Relaxed point defects in Sc2TiO5 (Cmc21)

Each is one defect in a periodic cell, named by the atoms that it adds and removes. Nearby atoms may have rearranged, and its site needn't be the most stable one. Unless it was free, the lattice is the bulk crystal's, which may come from another functional.

Cu in place of one Ti atom (CuO100Sc40Ti19, atomic moments summing to 0.9 μB), relaxed in r2SCAN:
160
Lattice="-5.7659 5.0704 10.2424 -7.6879 0 -10.2424 -3.8439 -10.1408 10.2424" pbc="T T T"
O -7.683 0.377 -8.315
O -7.693 0.585 -5.553
O -9.612 -2.019 -5.153
Sc -7.69 -1.369 -5.079
Ti -9.612 -3.708 -3.855
Cu -7.689 1.405 -3.888
O -7.69 -3.177 -3.755
O -9.704 1.9 -3.764
O -7.684 -0.359 -3.259
O -3.817 -0.394 -3.253
O -9.602 -5.444 -3.244
O -7.69 2.254 -2.082
O -9.609 -2.742 -1.998
O -5.772 -2.746 -2
O -11.557 2.319 -1.982
Sc -9.605 -7.037 -1.914
Sc -11.534 -1.967 -1.912
Sc -3.848 -1.97 -1.914
Sc -7.689 -1.921 -1.925
Sc -9.623 3.073 -1.938
O -9.607 -5.617 -0.459
O -7.689 -0.55 -0.451
O -11.534 -0.546 -0.457
O -3.842 -0.547 -0.46
O -9.607 2.014 -0.052
O -5.773 2.015 -0.051
Sc -11.525 -8.746 0.022
O -9.605 -8.119 -0.027
Sc -9.608 -3.675 -0.004
Sc -5.772 -3.681 -0.005
O -3.85 -3.051 -0.029
O -11.53 -3.048 -0.031
O -7.689 -3.039 -0.045
Sc -11.539 1.39 0.006
Sc -7.691 1.378 -0.004
Sc -3.84 1.39 0.004
Ti -9.611 3.711 1.25
Ti -9.599 -6.424 1.26
Ti -11.529 -1.355 1.265
Ti -7.687 -1.364 1.268
Ti -3.845 -1.357 1.262
Ti -13.457 3.706 1.277
O -11.526 -6.942 1.378
O -7.685 -6.949 1.368
O -9.609 -1.877 1.37
O -5.767 -1.876 1.367
O -1.924 -1.875 1.371
O -11.534 3.194 1.362
O -7.693 3.187 1.355
O -9.601 -4.692 1.87
O -5.77 -4.694 1.87
O -11.532 0.378 1.878
O -7.69 0.376 1.868
O -3.844 0.378 1.874
O -13.445 -7.374 3.147
O -9.613 -7.375 3.145
O -11.529 -2.317 3.127
O -7.689 -2.324 3.124
O -3.843 -2.319 3.125
O -13.455 2.764 3.129
O -9.615 2.751 3.116
O -5.775 2.751 3.117
Sc -11.529 -8.154 3.211
Sc -7.676 -8.174 3.201
Sc -13.447 -3.107 3.212
Sc -9.612 -3.112 3.21
Sc -5.764 -3.106 3.204
Sc -1.918 -3.098 3.213
Sc -11.538 1.972 3.21
Sc -7.696 1.965 3.202
Sc -3.853 1.97 3.205
O -7.655 -9.6 4.647
O -13.428 -4.539 4.664
O -9.639 -4.542 4.662
O -5.759 -4.522 4.661
O -1.916 -4.518 4.665
O -11.544 0.547 4.661
O -7.7 0.542 4.658
O -3.888 0.543 4.652
O -7.659 -7.083 5.067
Sc -13.484 -6.48 5.147
Sc -9.574 -6.483 5.145
Sc -5.744 -6.456 5.122
O -13.448 -2.029 5.088
O -9.609 -2.033 5.088
O -5.768 -2.028 5.086
Sc -11.528 -1.391 5.127
Sc -7.689 -1.395 5.125
Sc -3.848 -1.392 5.124
O -11.535 3.047 5.086
O -7.698 3.04 5.079
Sc -9.615 3.677 5.119
O -11.529 -7.147 5.194
Ti -7.663 -8.801 6.377
Ti -13.452 -3.721 6.383
Ti -9.611 -3.724 6.382
Ti -5.764 -3.716 6.385
Ti -3.874 1.34 6.38
Ti -11.538 1.359 6.382
Ti -7.698 1.351 6.382
O -5.744 -8.25 6.49
O -9.515 -8.241 6.478
O -15.371 -3.193 6.487
O -11.532 -3.202 6.491
O -7.689 -3.203 6.486
O -3.844 -3.197 6.491
O -9.616 1.87 6.489
O -5.789 1.889 6.493
O -13.471 -5.452 7.003
O -9.586 -5.455 7.002
O -5.754 -5.449 6.997
O -11.536 -0.377 6.995
O -7.689 -0.384 6.994
O -3.871 -0.392 6.994
O -13.453 -2.757 8.246
O -9.61 -2.758 8.243
O -5.768 -2.757 8.248
O -7.666 -7.825 8.26
O -3.834 -7.828 8.261
Sc -9.601 -7.068 8.304
Sc -5.754 -7.035 8.333
Sc -11.531 -1.97 8.325
Sc -7.69 -1.971 8.327
O -7.696 2.31 8.253
Sc -5.781 3.11 8.338
O -13.443 -5.63 9.769
O -9.627 -5.63 9.77
O -5.757 -5.616 9.789
O -11.535 -0.549 9.778
O -7.686 -0.549 9.783
O -5.773 4.53 9.808
O -5.758 -8.119 10.222
Sc -13.45 -3.692 10.239
Sc -9.611 -3.69 10.238
Sc -5.765 -3.676 10.249
O -11.531 -3.051 10.206
O -7.689 -3.052 10.208
O -5.774 2.025 10.223
Sc -7.695 1.387 10.252
Ti -9.617 -6.429 11.494
Ti -5.765 -6.425 11.507
Ti -11.527 -1.358 11.5
Ti -7.685 -1.357 11.505
O -7.689 -6.947 11.608
O -9.606 -1.877 11.604
O -5.763 -1.876 11.612
O -13.455 -4.697 12.108
O -9.61 -4.697 12.109
O -5.766 -4.693 12.119
O -7.686 0.375 12.122
Sc -9.6 -3.104 13.443
O -11.521 -2.32 13.361
O -7.679 -2.318 13.367
O -9.613 -4.52 14.903
O -7.712 -7.081 15.313
O -9.594 -2.02 15.322
Sc -9.629 -6.456 15.367
Sc -7.678 -1.385 15.368
Ti -9.605 -3.711 16.625
O -9.614 -5.444 17.242
